Relaxed structures from a DFT study of As on Si's site at the coherent twin boundary on (111) in Si (Fd-3m)

They can include metastable forms, forms that only their symmetry keeps from distorting, and reference structures, such as a clean host or a free molecule. Many lattices were held, and may come from another functional. Learned potentials proposed many of the starting structures, and made any amorphous part.

A periodic cell with the fault and a point defect at one site (1 As and 287 Si atoms), relaxed in r2SCAN:
288
Lattice="11.54 -6.6626 0 0 13.3252 0 0 0 37.7229" pbc="T T T"
Si 5.771 -3.332 2.344
Si 9.616 -3.33 2.342
Si 0 0 2.341
Si 3.848 0 2.342
Si 7.693 0 2.34
Si 1.924 3.332 2.342
Si 5.769 3.331 2.344
Si 9.616 3.331 2.342
Si 0 6.664 2.344
Si 3.847 6.663 2.34
Si 7.692 6.663 2.342
Si 1.923 9.993 2.342
Si 7.695 -4.443 3.129
Si 1.923 -1.11 3.122
Si 5.771 -1.11 3.125
Si 9.616 -1.109 3.125
Si 0 2.221 3.122
Si 3.845 2.22 3.128
Si 7.693 2.22 3.125
Si 1.924 5.554 3.125
Si 5.769 5.553 3.125
Si 9.616 5.553 3.122
Si 0 8.886 3.129
Si 3.847 8.883 3.125
Si 7.69 -4.44 5.486
Si 1.93 -1.114 5.478
Si 5.771 -1.11 5.48
Si 9.616 -1.109 5.48
Si 0 2.229 5.478
Si 3.85 2.223 5.486
Si 7.692 2.22 5.48
Si 9.61 5.549 5.477
Si 1.924 5.554 5.48
Si 5.769 5.552 5.48
Si 0 8.88 5.486
Si 3.848 8.882 5.48
Si 1.918 1.108 6.25
Si 9.623 -5.555 6.25
Si 3.852 -2.224 6.262
Si 7.694 -2.219 6.265
Si 5.771 1.109 6.265
Si 9.615 1.111 6.265
Si 0 4.448 6.263
Si 3.846 4.444 6.265
Si 7.689 4.439 6.262
Si 1.925 7.773 6.265
Si 5.769 7.771 6.265
Si 0 11.111 6.25
Si 9.558 -5.518 8.602
Si 3.855 -2.225 8.613
Si 7.692 -2.221 8.617
Si 1.983 1.144 8.602
Si 5.771 1.112 8.617
Si 9.618 1.109 8.617
Si 3.849 4.442 8.617
Si 7.685 4.437 8.613
Si 0 4.451 8.614
Si 1.923 7.771 8.617
Si 5.769 7.775 8.617
Si 0.001 11.037 8.602
Si 5.774 -3.333 9.41
Si 9.623 -3.312 9.417
As 0 0 9.402
Si 3.86 -0.014 9.417
Si 7.693 0 9.409
Si 1.917 3.35 9.417
Si 5.766 3.329 9.41
Si 9.597 3.327 9.417
Si 7.68 6.648 9.417
Si 0 6.667 9.41
Si 3.847 6.662 9.409
Si 1.943 9.99 9.417
Si 5.771 -3.332 11.781
Si 9.616 -3.322 11.785
Si 0 0 11.841
Si 3.856 -0.004 11.785
Si 7.694 0 11.78
Si 1.925 3.341 11.786
Si 5.77 3.331 11.782
Si 9.609 3.326 11.785
Si 0 6.663 11.781
Si 3.847 6.663 11.78
Si 7.685 6.658 11.785
Si 1.931 9.988 11.786
Si 9.6 -5.543 12.561
Si 3.85 -2.223 12.571
Si 7.69 -2.218 12.569
Si 1.941 1.12 12.561
Si 5.775 1.112 12.569
Si 9.616 1.105 12.569
Si 0 4.445 12.571
Si 3.851 4.445 12.569
Si 7.691 4.44 12.571
Si 1.924 7.768 12.569
Si 5.766 7.775 12.569
Si 0 11.085 12.561
Si 9.62 -5.554 14.92
Si 3.849 -2.222 14.923
Si 7.693 -2.22 14.922
Si 1.92 1.108 14.92
Si 5.771 1.11 14.922
Si 9.616 1.11 14.922
Si 0 4.444 14.923
Si 3.847 4.442 14.922
Si 7.692 4.44 14.923
Si 1.924 7.772 14.922
Si 5.77 7.772 14.922
Si 0 11.108 14.92
Si 7.694 -4.442 15.7
Si 1.925 -1.111 15.703
Si 5.771 -1.11 15.706
Si 9.617 -1.11 15.705
Si 0 2.222 15.703
Si 3.847 2.221 15.7
Si 7.694 2.22 15.706
Si 1.924 5.552 15.705
Si 5.77 5.552 15.705
Si 9.616 5.551 15.703
Si 0 8.883 15.7
Si 3.847 8.883 15.705
Si 7.695 -4.443 18.057
Si 1.923 -1.11 18.059
Si 5.771 -1.111 18.061
Si 9.616 -1.11 18.06
Si 0 2.22 18.059
Si 3.845 2.22 18.057
Si 7.693 2.22 18.061
Si 1.924 5.553 18.061
Si 5.769 5.552 18.061
Si 9.617 5.552 18.059
Si 0 8.885 18.057
Si 3.847 8.883 18.06
Si 5.771 -3.332 18.843
Si 9.617 -3.331 18.843
Si 0 0 18.844
Si 3.847 0 18.843
Si 7.693 0 18.845
Si 1.923 3.331 18.843
Si 5.769 3.33 18.843
Si 9.617 3.331 18.843
Si 0 6.664 18.843
Si 3.847 6.662 18.845
Si 7.693 6.662 18.843
Si 1.923 9.994 18.843
Si 5.77 -3.332 21.199
Si 9.616 -3.331 21.2
Si 0 0 21.2
Si 3.846 0 21.2
Si 7.693 0 21.201
Si 1.923 3.331 21.2
Si 5.769 3.331 21.199
Si 9.616 3.331 21.2
Si 0 6.663 21.199
Si 3.846 6.663 21.201
Si 7.693 6.662 21.2
Si 1.923 9.994 21.2
Si 9.616 -5.552 21.985
Si 3.847 -2.221 21.984
Si 7.693 -2.221 21.985
Si 1.923 1.11 21.985
Si 5.769 1.11 21.985
Si 9.616 1.111 21.985
Si 0 4.442 21.984
Si 3.846 4.442 21.985
Si 7.693 4.441 21.984
Si 1.923 7.773 21.985
Si 5.77 7.773 21.985
Si 0 11.104 21.985
Si 9.616 -5.552 24.341
Si 3.846 -2.221 24.34
Si 7.693 -2.221 24.341
Si 1.923 1.111 24.341
Si 5.769 1.11 24.341
Si 9.616 1.111 24.341
Si 0 4.442 24.34
Si 3.846 4.442 24.341
Si 7.693 4.442 24.34
Si 1.923 7.773 24.341
Si 5.77 7.773 24.341
Si -0.001 11.104 24.341
Si 7.693 -4.442 25.125
Si 1.923 -1.11 25.125
Si 5.769 -1.111 25.125
Si 9.616 -1.11 25.125
Si 0 2.221 25.125
Si 3.846 2.221 25.125
Si 7.693 2.221 25.125
Si 1.923 5.552 25.125
Si 5.769 5.552 25.125
Si 9.616 5.552 25.125
Si -0.001 8.884 25.125
Si 3.846 8.884 25.125
Si 7.693 -4.441 27.479
Si 1.923 -1.11 27.479
Si 5.769 -1.11 27.479
Si 9.616 -1.11 27.479
Si -0.001 2.221 27.479
Si 3.846 2.221 27.479
Si 7.693 2.221 27.479
Si 1.923 5.553 27.479
Si 5.769 5.552 27.479
Si 9.616 5.553 27.479
Si -0.001 8.884 27.479
Si 3.846 8.884 27.479
Si 5.769 -3.331 28.267
Si 9.616 -3.331 28.267
Si -0.001 0 28.268
Si 3.846 0 28.267
Si 7.693 0 28.267
Si 1.923 3.332 28.267
Si 5.769 3.332 28.267
Si 9.616 3.332 28.267
Si -0.001 6.663 28.267
Si 3.846 6.663 28.267
Si 7.693 6.663 28.267
Si 1.923 9.994 28.267
Si 5.769 -3.331 30.642
Si 9.616 -3.331 30.642
Si -0.001 0 30.643
Si 3.846 0 30.642
Si 7.693 0 30.642
Si 1.923 3.332 30.642
Si 5.769 3.332 30.642
Si 9.616 3.332 30.642
Si -0.001 6.663 30.642
Si 3.846 6.663 30.642
Si 7.693 6.663 30.642
Si 1.923 9.995 30.642
Si 7.693 -4.441 31.43
Si 1.923 -1.11 31.43
Si 5.769 -1.11 31.43
Si 9.616 -1.11 31.43
Si -0.001 2.222 31.43
Si 3.846 2.221 31.43
Si 7.693 2.221 31.43
Si 1.923 5.553 31.43
Si 5.769 5.553 31.43
Si 9.616 5.553 31.43
Si -0.001 8.884 31.43
Si 3.846 8.884 31.43
Si 7.693 -4.441 33.784
Si 1.923 -1.11 33.785
Si 5.769 -1.11 33.784
Si 9.616 -1.11 33.784
Si -0.001 2.222 33.785
Si 3.846 2.221 33.784
Si 7.693 2.221 33.784
Si 1.923 5.553 33.784
Si 5.77 5.553 33.784
Si 9.616 5.553 33.785
Si -0.001 8.884 33.784
Si 3.846 8.884 33.784
Si 9.616 -5.551 34.568
Si 3.847 -2.221 34.569
Si 7.693 -2.22 34.568
Si 1.923 1.111 34.568
Si 5.769 1.111 34.568
Si 9.616 1.111 34.568
Si -0.001 4.443 34.569
Si 3.846 4.442 34.568
Si 7.692 4.442 34.569
Si 1.923 7.774 34.568
Si 5.769 7.774 34.568
Si 0 11.105 34.568
Si 9.616 -5.552 36.924
Si 3.847 -2.221 36.925
Si 7.693 -2.221 36.924
Si 1.923 1.111 36.924
Si 5.77 1.111 36.924
Si 9.617 1.111 36.924
Si 0 4.443 36.925
Si 3.846 4.442 36.924
Si 7.693 4.442 36.925
Si 1.923 7.773 36.924
Si 5.77 7.774 36.924
Si 0 11.105 36.924
Si 5.77 -3.331 37.711
Si 9.616 -3.331 37.709
Si 0 0 37.708
Si 3.847 0 37.709
Si 7.693 0 37.708
Si 1.923 3.332 37.709
Si 5.769 3.331 37.71
Si 9.616 3.332 37.709
Si 0 6.664 37.71
Si 3.846 6.663 37.708
Si 7.693 6.663 37.709
Si 1.923 9.994 37.709

A periodic cell with the fault and a point defect at one site (1 As and 287 Si atoms), relaxed in r2SCAN:
288
Lattice="11.54 -6.6626 0 0 13.3252 0 0 0 37.7229" pbc="T T T"
Si 11.538 -6.663 2.341
Si 5.77 -3.331 2.341
Si 9.615 -3.33 2.344
Si 3.848 0 2.341
Si 7.694 0 2.341
Si 1.923 3.333 2.341
Si 5.771 3.332 2.344
Si 9.616 3.332 2.341
Si 0 6.664 2.341
Si 3.846 6.664 2.341
Si 7.693 6.663 2.341
Si 1.923 9.993 2.344
Si 7.693 -4.442 3.125
Si 1.923 -1.106 3.123
Si 5.772 -1.111 3.123
Si 9.617 -1.109 3.125
Si 0.003 2.22 3.124
Si 3.844 2.22 3.123
Si 7.694 2.221 3.125
Si 1.923 5.554 3.123
Si 5.77 5.553 3.125
Si 9.615 5.552 3.123
Si -0.001 8.884 3.125
Si 3.847 8.883 3.125
Si 7.689 -4.44 5.479
Si 11.523 -4.432 5.483
Si 5.774 -1.112 5.477
Si 9.613 -1.107 5.479
Si 3.864 2.231 5.482
Si 7.698 2.222 5.48
Si 1.923 5.556 5.477
Si 5.774 5.555 5.479
Si 9.613 5.551 5.477
Si -0.001 8.879 5.479
Si 3.848 8.879 5.48
Si 1.923 12.196 5.482
Si 1.923 1.111 6.196
Si 3.854 -2.225 6.26
Si 7.695 -2.221 6.265
Si 5.778 1.107 6.26
Si 9.617 1.111 6.267
Si 7.693 4.441 6.265
Si 11.533 4.438 6.26
Si 0 4.45 6.26
Si 3.847 4.451 6.26
Si 1.923 7.774 6.265
Si 5.77 7.773 6.267
Si 9.609 7.77 6.26
Si 9.605 -5.539 8.61
Si 7.689 -2.218 8.617
Si 11.523 -2.217 8.61
As 1.923 1.11 8.62
Si 5.782 1.123 8.61
Si 9.617 1.11 8.62
Si 3.864 4.446 8.61
Si 7.698 4.444 8.617
Si 1.924 7.768 8.617
Si 5.77 7.773 8.62
Si 0.005 11.088 8.61
Si 3.842 11.087 8.61
Si 5.771 -3.331 9.411
Si 9.61 -3.327 9.412
Si 3.906 -0.034 9.426
Si 7.693 -0.001 9.411
Si 5.777 3.335 9.412
Si 9.616 3.332 9.41
Si 1.923 3.4 9.427
Si 11.48 6.628 9.427
Si 0.001 6.663 9.411
Si 3.846 6.663 9.411
Si 7.694 6.662 9.411
Si 1.924 9.987 9.412
Si 5.77 -3.332 11.782
Si 9.615 -3.33 11.783
Si 3.85 -0.002 11.793
Si 7.694 0 11.781
Si 1.924 3.334 11.793
Si 5.772 3.332 11.783
Si 9.617 3.331 11.781
Si 0 6.663 11.782
Si 3.847 6.663 11.781
Si 7.693 6.663 11.781
Si 11.537 6.661 11.793
Si 1.923 9.992 11.783
Si 9.612 -5.549 12.568
Si 7.692 -2.22 12.568
Si 11.535 -2.218 12.568
Si 1.924 1.11 12.566
Si 5.775 1.113 12.568
Si 9.617 1.111 12.567
Si 3.852 4.444 12.568
Si 7.695 4.443 12.568
Si 1.923 7.771 12.568
Si 5.77 7.773 12.567
Si 0 11.099 12.568
Si 3.847 11.099 12.568
Si 9.617 -5.553 14.922
Si 3.847 -2.221 14.922
Si 7.694 -2.221 14.922
Si 1.924 1.11 14.924
Si 5.77 1.11 14.922
Si 9.617 1.11 14.92
Si 0.001 4.442 14.922
Si 3.846 4.441 14.922
Si 7.693 4.441 14.921
Si 1.924 7.773 14.922
Si 5.77 7.773 14.92
Si 0 11.105 14.922
Si 7.693 -4.442 15.704
Si 1.923 -1.111 15.704
Si 5.771 -1.111 15.705
Si 9.617 -1.11 15.704
Si 0 2.221 15.704
Si 3.848 2.221 15.705
Si 7.694 2.22 15.704
Si 1.924 5.553 15.705
Si 5.77 5.553 15.704
Si 9.616 5.552 15.705
Si 0 8.883 15.704
Si 3.847 8.883 15.704
Si 7.694 -4.442 18.06
Si 1.923 -1.11 18.06
Si 5.77 -1.111 18.06
Si 9.617 -1.111 18.06
Si 0.001 2.22 18.06
Si 3.846 2.22 18.06
Si 7.693 2.221 18.06
Si 1.923 5.552 18.06
Si 5.77 5.552 18.06
Si 9.617 5.552 18.06
Si 0 8.883 18.06
Si 3.847 8.883 18.06
Si 5.771 -3.332 18.844
Si 9.617 -3.331 18.844
Si 0 0 18.845
Si 3.847 0 18.845
Si 7.694 -0.001 18.844
Si 1.923 3.331 18.845
Si 5.77 3.331 18.844
Si 9.616 3.331 18.844
Si 0 6.663 18.844
Si 3.847 6.663 18.844
Si 7.693 6.662 18.844
Si 1.923 9.993 18.844
Si 5.77 -3.332 21.2
Si 9.617 -3.332 21.2
Si 0 0 21.201
Si 3.847 0 21.201
Si 7.693 0 21.2
Si 1.923 3.331 21.201
Si 5.77 3.331 21.2
Si 9.617 3.331 21.2
Si 0 6.662 21.2
Si 3.847 6.662 21.2
Si 7.693 6.662 21.2
Si 1.923 9.993 21.2
Si 9.617 -5.552 21.985
Si 3.846 -2.221 21.986
Si 7.693 -2.221 21.985
Si 1.923 1.11 21.986
Si 5.77 1.11 21.985
Si 9.616 1.11 21.985
Si 0 4.441 21.985
Si 3.847 4.441 21.985
Si 7.693 4.442 21.985
Si 1.923 7.772 21.985
Si 5.77 7.773 21.986
Si 0 11.104 21.985
Si 9.616 -5.552 24.341
Si 3.846 -2.221 24.341
Si 7.693 -2.221 24.341
Si 1.923 1.11 24.341
Si 5.77 1.11 24.341
Si 9.616 1.11 24.341
Si 0 4.442 24.341
Si 3.847 4.442 24.341
Si 7.693 4.442 24.341
Si 1.923 7.773 24.341
Si 5.77 7.773 24.341
Si 0 11.104 24.341
Si 7.693 -4.442 25.126
Si 1.923 -1.111 25.126
Si 5.77 -1.111 25.126
Si 9.616 -1.111 25.126
Si 0 2.221 25.125
Si 3.847 2.221 25.126
Si 7.693 2.221 25.126
Si 1.923 5.552 25.126
Si 5.77 5.552 25.126
Si 9.617 5.552 25.126
Si 0 8.883 25.126
Si 3.847 8.883 25.126
Si 7.693 -4.442 27.48
Si 1.923 -1.11 27.48
Si 5.77 -1.111 27.48
Si 9.616 -1.11 27.479
Si 0 2.221 27.479
Si 3.847 2.221 27.479
Si 7.693 2.221 27.48
Si 1.923 5.552 27.479
Si 5.77 5.552 27.48
Si 9.616 5.552 27.479
Si 0 8.883 27.48
Si 3.846 8.883 27.48
Si 5.77 -3.331 28.268
Si 9.616 -3.331 28.267
Si 0 0 28.268
Si 3.846 0 28.268
Si 7.693 0 28.268
Si 1.923 3.331 28.267
Si 5.77 3.331 28.268
Si 9.616 3.331 28.268
Si 0 6.663 28.268
Si 3.846 6.662 28.268
Si 7.693 6.663 28.268
Si 1.923 9.994 28.268
Si 5.769 -3.331 30.643
Si 9.616 -3.331 30.642
Si 0 0 30.643
Si 3.846 0 30.642
Si 7.693 0 30.642
Si 1.923 3.332 30.642
Si 5.77 3.332 30.642
Si 9.617 3.332 30.642
Si 0 6.663 30.643
Si 3.846 6.663 30.642
Si 7.693 6.663 30.642
Si 1.923 9.994 30.642
Si 7.693 -4.441 31.43
Si 1.923 -1.11 31.43
Si 5.77 -1.11 31.431
Si 9.616 -1.11 31.43
Si 0 2.221 31.43
Si 3.846 2.221 31.43
Si 7.693 2.221 31.43
Si 1.923 5.552 31.431
Si 5.77 5.552 31.43
Si 9.616 5.552 31.431
Si 0 8.884 31.43
Si 3.846 8.883 31.431
Si 7.693 -4.441 33.784
Si 1.923 -1.11 33.784
Si 5.769 -1.11 33.785
Si 9.616 -1.11 33.784
Si -0.001 2.221 33.784
Si 3.846 2.221 33.784
Si 7.693 2.221 33.784
Si 1.923 5.553 33.785
Si 5.77 5.553 33.784
Si 9.616 5.553 33.785
Si 0 8.884 33.784
Si 3.846 8.884 33.785
Si 9.616 -5.552 34.568
Si 3.846 -2.221 34.569
Si 7.693 -2.221 34.569
Si 1.923 1.111 34.567
Si 5.77 1.111 34.568
Si 9.616 1.111 34.568
Si -0.001 4.442 34.568
Si 3.847 4.442 34.568
Si 7.693 4.442 34.569
Si 1.923 7.773 34.569
Si 5.77 7.773 34.568
Si 0 11.105 34.569
Si 9.616 -5.551 36.924
Si 3.846 -2.221 36.925
Si 7.694 -2.221 36.925
Si 1.923 1.111 36.923
Si 5.77 1.111 36.924
Si 9.617 1.111 36.923
Si -0.001 4.442 36.924
Si 3.847 4.442 36.924
Si 7.693 4.442 36.925
Si 1.923 7.774 36.925
Si 5.77 7.774 36.924
Si 0 11.105 36.924
Si 5.77 -3.331 37.709
Si 9.617 -3.331 37.71
Si 0 0.001 37.708
Si 3.846 0.001 37.708
Si 7.693 0.001 37.708
Si 1.923 3.332 37.708
Si 5.769 3.331 37.71
Si 9.617 3.332 37.708
Si 0 6.663 37.708
Si 3.847 6.663 37.708
Si 7.693 6.663 37.708
Si 1.923 9.995 37.71

A periodic cell with the fault and a point defect at one site (1 As and 287 Si atoms), relaxed in r2SCAN:
288
Lattice="11.54 -6.6626 0 0 13.3252 0 0 0 37.7229" pbc="T T T"
Si 5.771 -3.332 2.34
Si 9.613 -3.329 2.345
Si 3.853 -0.004 2.336
Si 7.695 0 2.34
Si 1.924 3.338 2.337
Si 5.774 3.333 2.345
Si 9.616 3.331 2.34
Si 0 6.664 2.34
Si 3.847 6.664 2.34
Si 7.692 6.663 2.34
Si 11.534 6.659 2.337
Si 1.923 9.99 2.345
Si 1.924 -1.104 3.11
Si 5.775 -1.113 3.123
Si 9.618 -1.109 3.125
Si 0.005 2.218 3.109
Si 3.842 2.218 3.109
Si 7.694 2.219 3.125
Si 11.538 2.221 3.125
Si 1.923 5.557 3.123
Si 5.769 5.554 3.125
Si 9.612 5.55 3.123
Si 3.848 8.883 3.125
Si 7.693 8.882 3.125
Si 7.692 -4.44 5.478
Si 11.482 -4.409 5.462
Si 5.776 -1.115 5.476
Si 9.614 -1.111 5.478
Si 7.694 2.222 5.478
Si 3.905 2.254 5.462
Si 9.61 5.548 5.476
Si 1.923 5.559 5.476
Si 5.772 5.551 5.478
Si 0.001 8.881 5.478
Si 3.845 8.881 5.478
Si 1.923 12.147 5.462
Si 3.864 -2.226 6.275
Si 7.697 -2.223 6.268
As 1.923 1.11 6.263
Si 5.783 1.097 6.276
Si 9.617 1.11 6.267
Si 7.69 4.439 6.268
Si 11.522 4.437 6.275
Si 0.005 4.459 6.276
Si 3.842 4.459 6.276
Si 1.923 7.776 6.268
Si 5.77 7.773 6.267
Si 9.604 7.76 6.275
Si 9.609 -5.549 8.625
Si 7.692 -2.221 8.62
Si 11.532 -2.217 8.625
Si 5.778 1.114 8.625
Si 9.617 1.11 8.619
Si 3.854 4.445 8.625
Si 7.694 4.442 8.62
Si 1.923 7.77 8.62
Si 5.77 7.773 8.619
Si 0 11.094 8.625
Si 3.846 11.094 8.625
Si 1.923 1.109 8.682
Si 9.613 -3.33 9.41
Si 3.863 -0.011 9.403
Si 7.698 -0.002 9.408
Si 11.539 0.004 9.408
Si 1.923 3.349 9.403
Si 5.774 3.333 9.41
Si 9.613 3.327 9.408
Si 3.847 6.666 9.408
Si 7.688 6.661 9.408
Si 11.523 6.652 9.403
Si 1.923 9.989 9.409
Si 5.773 9.99 9.408
Si 9.615 -3.332 11.782
Si 0.001 0 11.781
Si 3.845 0 11.781
Si 7.694 -0.001 11.781
Si 1.923 3.328 11.78
Si 5.771 3.331 11.782
Si 9.616 3.329 11.781
Si -0.001 6.662 11.781
Si 3.847 6.662 11.781
Si 7.692 6.662 11.781
Si 1.923 9.992 11.781
Si 5.77 9.992 11.781
Si 7.692 -2.221 12.567
Si 1.923 1.109 12.567
Si 5.77 1.11 12.565
Si 9.616 1.109 12.567
Si -0.001 4.441 12.565
Si 3.847 4.441 12.565
Si 7.694 4.441 12.567
Si 1.923 7.771 12.567
Si 5.77 7.772 12.567
Si 9.615 7.772 12.565
Si 0 11.102 12.565
Si 3.846 11.103 12.565
Si 3.847 -2.221 14.92
Si 7.693 -2.222 14.921
Si 1.923 1.11 14.922
Si 5.769 1.109 14.92
Si 9.616 1.109 14.92
Si 0.001 4.441 14.919
Si 3.845 4.441 14.919
Si 7.693 4.441 14.921
Si 1.923 7.772 14.921
Si 5.77 7.772 14.92
Si 9.617 7.771 14.92
Si -0.001 11.104 14.919
Si 7.694 -4.443 15.703
Si 5.77 -1.111 15.705
Si 9.617 -1.112 15.703
Si -0.001 2.22 15.704
Si 3.847 2.22 15.704
Si 7.693 2.22 15.703
Si 1.923 5.551 15.704
Si 5.769 5.551 15.703
Si 9.616 5.551 15.704
Si 0 8.883 15.703
Si 3.847 8.883 15.703
Si 1.923 12.213 15.704
Si 7.693 -4.443 18.059
Si 1.923 -1.111 18.06
Si 5.77 -1.111 18.06
Si 9.617 -1.111 18.059
Si 0 2.22 18.06
Si 3.847 2.22 18.06
Si 7.693 2.22 18.059
Si 1.923 5.552 18.06
Si 5.769 5.551 18.059
Si 9.616 5.551 18.06
Si 0 8.883 18.059
Si 3.847 8.883 18.059
Si 5.77 -3.332 18.844
Si 9.616 -3.332 18.844
Si 0 -0.001 18.845
Si 3.846 -0.001 18.845
Si 7.693 -0.001 18.844
Si 1.923 3.331 18.844
Si 5.77 3.331 18.844
Si 9.616 3.33 18.844
Si 0 6.662 18.844
Si 3.846 6.662 18.844
Si 7.693 6.662 18.844
Si 1.923 9.993 18.844
Si 5.77 -3.332 21.201
Si 9.617 -3.332 21.2
Si 0 0 21.201
Si 3.847 -0.001 21.201
Si 7.693 0 21.2
Si 1.923 3.331 21.201
Si 5.77 3.331 21.201
Si 9.616 3.331 21.2
Si 0 6.662 21.2
Si 3.847 6.662 21.2
Si 7.693 6.662 21.2
Si 1.923 9.993 21.201
Si 9.616 -5.553 21.986
Si 3.846 -2.221 21.986
Si 7.693 -2.221 21.986
Si 1.923 1.11 21.986
Si 5.77 1.11 21.986
Si 9.617 1.11 21.986
Si 0 4.441 21.986
Si 3.846 4.441 21.986
Si 7.693 4.441 21.986
Si 1.923 7.773 21.986
Si 5.77 7.773 21.986
Si 0 11.104 21.986
Si 9.617 -5.552 24.342
Si 3.847 -2.221 24.342
Si 7.693 -2.221 24.342
Si 1.923 1.11 24.342
Si 5.77 1.11 24.342
Si 9.617 1.11 24.342
Si 0 4.442 24.342
Si 3.847 4.442 24.342
Si 7.693 4.442 24.342
Si 1.923 7.773 24.342
Si 5.77 7.773 24.342
Si 0 11.104 24.342
Si 7.693 -4.442 25.126
Si 1.923 -1.111 25.126
Si 5.77 -1.111 25.126
Si 9.617 -1.111 25.126
Si 0 2.221 25.126
Si 3.847 2.221 25.126
Si 7.693 2.221 25.126
Si 1.923 5.552 25.126
Si 5.77 5.552 25.126
Si 9.617 5.552 25.126
Si 0 8.883 25.126
Si 3.847 8.883 25.126
Si 7.693 -4.442 27.48
Si 1.923 -1.11 27.48
Si 5.77 -1.11 27.48
Si 9.617 -1.11 27.48
Si 0 2.221 27.48
Si 3.847 2.221 27.48
Si 7.694 2.221 27.48
Si 1.923 5.552 27.48
Si 5.77 5.552 27.48
Si 9.617 5.552 27.48
Si 0 8.883 27.48
Si 3.847 8.883 27.48
Si 5.77 -3.331 28.269
Si 9.617 -3.331 28.268
Si 0 0 28.269
Si 3.847 0 28.268
Si 7.693 0 28.268
Si 1.923 3.331 28.268
Si 5.77 3.331 28.268
Si 9.617 3.331 28.268
Si 0 6.663 28.268
Si 3.847 6.663 28.268
Si 7.693 6.663 28.268
Si 1.923 9.994 28.268
Si 5.77 -3.331 30.643
Si 9.616 -3.331 30.642
Si 0 0 30.644
Si 3.847 0 30.643
Si 7.693 0.001 30.643
Si 1.923 3.332 30.643
Si 5.77 3.332 30.643
Si 9.617 3.332 30.643
Si 0 6.663 30.643
Si 3.847 6.663 30.643
Si 7.694 6.663 30.643
Si 1.924 9.994 30.642
Si 7.693 -4.441 31.43
Si 1.924 -1.11 31.43
Si 5.77 -1.11 31.431
Si 9.616 -1.11 31.43
Si 0 2.222 31.43
Si 3.847 2.222 31.43
Si 7.694 2.222 31.43
Si 1.924 5.553 31.431
Si 5.77 5.553 31.43
Si 9.617 5.552 31.431
Si 0 8.884 31.43
Si 3.847 8.884 31.43
Si 7.693 -4.441 33.784
Si 1.924 -1.11 33.784
Si 5.77 -1.11 33.785
Si 9.616 -1.11 33.784
Si 0 2.222 33.784
Si 3.847 2.221 33.784
Si 7.694 2.222 33.784
Si 1.924 5.553 33.785
Si 5.771 5.553 33.784
Si 9.617 5.553 33.785
Si 0 8.884 33.784
Si 3.847 8.884 33.784
Si 9.617 -5.551 34.568
Si 3.847 -2.221 34.568
Si 7.694 -2.221 34.57
Si 1.923 1.111 34.567
Si 5.771 1.111 34.568
Si 9.617 1.111 34.568
Si 0 4.443 34.568
Si 3.847 4.442 34.568
Si 7.693 4.442 34.57
Si 1.923 7.774 34.57
Si 5.77 7.774 34.568
Si 0 11.105 34.568
Si 9.616 -5.552 36.924
Si 3.847 -2.222 36.924
Si 7.694 -2.221 36.926
Si 1.924 1.111 36.923
Si 5.771 1.111 36.924
Si 9.617 1.111 36.923
Si -0.001 4.443 36.924
Si 3.848 4.443 36.924
Si 7.693 4.442 36.926
Si 1.923 7.774 36.926
Si 5.77 7.773 36.923
Si 0 11.104 36.924
Si 5.771 -3.332 37.708
Si 9.618 -3.332 37.71
Si 0 0 37.704
Si 3.847 0 37.704
Si 7.695 0 37.708
Si 1.923 3.332 37.704
Si 5.769 3.331 37.71
Si 9.616 3.331 37.708
Si 0 6.664 37.708
Si 3.847 6.664 37.708
Si 7.692 6.663 37.708
Si 1.923 9.996 37.71
